Relaxed structures from a DFT study of perovskite KTaO3; (001) film at -3% biaxial strain

They can include metastable forms, forms that only their symmetry keeps from distorting, and reference structures, such as a clean host or a free molecule. Many lattices were held, and may come from another functional. Learned potentials proposed many of the starting structures, and made any amorphous part.

A crystal, started in the perovskite structure (KTaO3), relaxed in PBEsol while clamped as a (001) film:
{"group": "P4mm", "cell": {"a": 3.867, "c": 4.126}, "sites": [["K", "1b", 0.5, 0.5, 0.9863], ["O", "1a", 0, 0, 0.0159], ["O", "2c", 0, 0.5, 0.52], ["Ta", "1a", 0, 0, 0.4706]]}

A crystal, started in the perovskite structure (KTaO3), relaxed in r2SCAN+rVV10 while clamped as a (001) film:
{"group": "P4mm", "cell": {"a": 3.863, "c": 4.113}, "sites": [["K", "1b", 0.5, 0.5, 0.9882], ["O", "1a", 0, 0, 0.0151], ["O", "2c", 0, 0.5, 0.5189], ["Ta", "1a", 0, 0, 0.4716]]}

A crystal, started in the perovskite structure (KTaO3), relaxed in LDA while clamped as a (001) film:
{"group": "P4mm", "cell": {"a": 3.839, "c": 4.066}, "sites": [["K", "1b", 0.5, 0.5, 0.9872], ["O", "1a", 0, 0, 0.0111], ["O", "2c", 0, 0.5, 0.5205], ["Ta", "1a", 0, 0, 0.4734]]}

A crystal, started in the perovskite structure (KTaO3), relaxed in LDA while clamped as a (001) film:
{"group": "I4cm", "cell": {"a": 5.429, "c": 8.118}, "sites": [["K", "4b", 0, 0.5, 0.0048], ["O", "4a", 0, 0, 0.4951], ["O", "8c", 0.2298, 0.2702, 0.7415], ["Ta", "4a", 0, 0, 0.2626]]}
